Relaxed structures from a DFT study of MeNH2 adsorbed on bare Ir(111)

They can include metastable forms and reference structures, such as a clean host or a free molecule. Learned potentials proposed many of the starting structures, and made any amorphous part.

A slab (CH5Ir64N), relaxed in rev-vdW-DF2 with the first 32 atoms held:
71
Lattice="10.9141 0 0 -5.4571 9.4519 0 0 0 24.156" pbc="T T F"
Ir 0 1.575 5.033
Ir 2.729 1.575 5.033
Ir 5.457 1.575 5.033
Ir 8.186 1.575 5.033
Ir -1.364 3.938 5.033
Ir 1.364 3.938 5.033
Ir 4.092 3.938 5.033
Ir 6.821 3.938 5.033
Ir -2.729 6.302 5.033
Ir 0 6.302 5.033
Ir 2.729 6.302 5.033
Ir 5.457 6.302 5.033
Ir -4.092 8.664 5.033
Ir -1.364 8.664 5.033
Ir 1.364 8.664 5.033
Ir 4.092 8.664 5.033
Ir 1.364 0.788 7.26
Ir 4.092 0.788 7.26
Ir 6.821 0.788 7.26
Ir 9.55 0.788 7.26
Ir 0 3.15 7.26
Ir 2.729 3.15 7.26
Ir 5.457 3.15 7.26
Ir 8.186 3.15 7.26
Ir -1.364 5.514 7.26
Ir 1.364 5.514 7.26
Ir 4.092 5.514 7.26
Ir 6.821 5.514 7.26
Ir -2.729 7.877 7.26
Ir 0 7.877 7.26
Ir 2.729 7.877 7.26
Ir 5.457 7.877 7.26
Ir 4.097 2.361 9.448
Ir 2.734 4.721 9.449
Ir -4.089 7.087 9.448
Ir 4.1 7.087 9.449
Ir 0.005 0.008 9.477
Ir 2.729 0 9.452
Ir -1.347 2.353 9.477
Ir 1.36 2.355 9.477
Ir 6.829 2.36 9.451
Ir -2.722 4.721 9.451
Ir 0.006 4.719 9.452
Ir 5.462 4.723 9.451
Ir -1.359 7.087 9.452
Ir 1.369 7.086 9.452
Ir 0.004 9.448 9.452
Ir 2.737 9.45 9.452
Ir 2.756 1.57 11.636
Ir 5.459 1.575 11.638
Ir 8.166 1.568 11.636
Ir 4.097 3.937 11.639
Ir 6.823 3.937 11.639
Ir -1.367 3.96 11.635
Ir 1.374 3.956 11.637
Ir -2.727 6.3 11.638
Ir 0.005 6.301 11.639
Ir 2.734 6.298 11.64
Ir 5.461 6.298 11.639
Ir -4.074 8.643 11.636
Ir 4.082 8.647 11.637
Ir -1.361 8.662 11.641
Ir 1.367 8.66 11.639
Ir 0 1.576 11.728
N 0.095 1.518 13.888
H 0.168 0.517 14.109
H 1.006 1.937 14.109
H 8.98 1.68 14.451
H -1.03 3.215 14.45
C -0.973 2.148 14.701
H -0.76 2.022 15.774

A slab (CH5Ir64N), relaxed in vdW-DF2 with the first 32 atoms held:
71
Lattice="11.2731 0 0 -5.6365 9.7628 0 0 0 24.9504" pbc="T T F"
Ir 0 1.627 5.198
Ir 2.818 1.627 5.198
Ir 5.637 1.627 5.198
Ir 8.455 1.627 5.198
Ir -1.409 4.068 5.198
Ir 1.409 4.068 5.198
Ir 4.227 4.068 5.198
Ir 7.045 4.068 5.198
Ir -2.818 6.509 5.198
Ir 0 6.509 5.198
Ir 2.818 6.509 5.198
Ir 5.637 6.509 5.198
Ir -4.227 8.949 5.198
Ir -1.409 8.949 5.198
Ir 1.409 8.949 5.198
Ir 4.227 8.949 5.198
Ir 1.409 0.814 7.499
Ir 4.227 0.814 7.499
Ir 7.045 0.814 7.499
Ir 9.864 0.814 7.499
Ir 0 3.254 7.499
Ir 2.818 3.254 7.499
Ir 5.637 3.254 7.499
Ir 8.455 3.254 7.499
Ir -1.409 5.695 7.499
Ir 1.409 5.695 7.499
Ir 4.227 5.695 7.499
Ir 7.045 5.695 7.499
Ir -2.818 8.136 7.499
Ir 0 8.136 7.499
Ir 2.818 8.136 7.499
Ir 5.637 8.136 7.499
Ir 0.002 0.013 9.79
Ir 2.814 0.003 9.758
Ir 8.462 0 9.757
Ir -1.393 2.431 9.792
Ir 1.399 2.433 9.791
Ir 4.228 2.44 9.752
Ir 7.051 2.44 9.756
Ir -2.814 4.877 9.756
Ir 0.003 4.875 9.757
Ir 2.82 4.877 9.754
Ir 5.638 4.88 9.757
Ir -4.227 7.322 9.752
Ir -1.406 7.322 9.758
Ir 1.411 7.321 9.758
Ir 4.232 7.322 9.754
Ir 0.001 9.76 9.758
Ir 2.852 1.623 12.017
Ir 5.637 1.628 12.02
Ir 8.426 1.619 12.015
Ir -1.416 4.097 12.015
Ir 1.42 4.093 12.018
Ir 4.23 4.067 12.021
Ir 7.046 4.068 12.02
Ir -2.818 6.508 12.02
Ir 0.004 6.509 12.021
Ir 2.822 6.506 12.022
Ir 5.639 6.507 12.021
Ir -4.207 8.923 12.017
Ir -1.407 8.948 12.023
Ir 1.41 8.946 12.021
Ir 4.212 8.928 12.018
Ir -0.003 1.629 12.132
N 0.106 1.568 14.377
H 0.187 0.576 14.601
H 1.008 1.99 14.599
H 9.353 1.72 14.983
H -1.032 3.253 14.979
C -0.97 2.194 15.22
H -0.741 2.065 16.28

A slab (CH5Ir64N), relaxed in RPBE with the first 32 atoms held:
71
Lattice="10.9911 0 0 -5.4956 9.5186 0 0 0 24.3264" pbc="T T F"
Ir 0 1.586 5.068
Ir 2.748 1.586 5.068
Ir 5.496 1.586 5.068
Ir 8.244 1.586 5.068
Ir -1.373 3.966 5.068
Ir 1.373 3.966 5.068
Ir 4.121 3.966 5.068
Ir 6.869 3.966 5.068
Ir -2.748 6.346 5.068
Ir 0 6.346 5.068
Ir 2.748 6.346 5.068
Ir 5.496 6.346 5.068
Ir -4.121 8.725 5.068
Ir -1.373 8.725 5.068
Ir 1.373 8.725 5.068
Ir 4.121 8.725 5.068
Ir 1.373 0.794 7.311
Ir 4.121 0.794 7.311
Ir 6.869 0.794 7.311
Ir 9.617 0.794 7.311
Ir 0 3.173 7.311
Ir 2.748 3.173 7.311
Ir 5.496 3.173 7.311
Ir 8.244 3.173 7.311
Ir -1.373 5.553 7.311
Ir 1.373 5.553 7.311
Ir 4.121 5.553 7.311
Ir 6.869 5.553 7.311
Ir -2.748 7.932 7.311
Ir 0 7.932 7.311
Ir 2.748 7.932 7.311
Ir 5.496 7.932 7.311
Ir 0.005 0.009 9.543
Ir 2.748 0 9.515
Ir -1.356 2.369 9.545
Ir 1.368 2.37 9.544
Ir 4.125 2.377 9.511
Ir 6.878 2.376 9.515
Ir -2.741 4.754 9.514
Ir 0.006 4.752 9.515
Ir 2.753 4.754 9.513
Ir 5.501 4.756 9.514
Ir -4.118 7.137 9.511
Ir -1.368 7.137 9.515
Ir 1.379 7.136 9.515
Ir 4.128 7.137 9.513
Ir 0.005 9.515 9.515
Ir 2.757 9.517 9.515
Ir 2.777 1.581 11.713
Ir 5.497 1.586 11.716
Ir 8.222 1.578 11.713
Ir -1.377 3.988 11.713
Ir 1.384 3.986 11.714
Ir 4.126 3.964 11.717
Ir 6.87 3.966 11.716
Ir -2.746 6.344 11.716
Ir 0.005 6.346 11.717
Ir 2.753 6.343 11.718
Ir 5.499 6.343 11.717
Ir -4.102 8.702 11.713
Ir -1.37 8.723 11.719
Ir 1.376 8.721 11.717
Ir 4.109 8.707 11.714
Ir -0.002 1.588 11.831
N 0.126 1.512 14.036
H 0.221 0.513 14.237
H 1.035 1.936 14.239
H 9.108 1.635 14.702
H -0.999 3.181 14.705
C -0.92 2.109 14.916
H -0.658 1.957 15.975
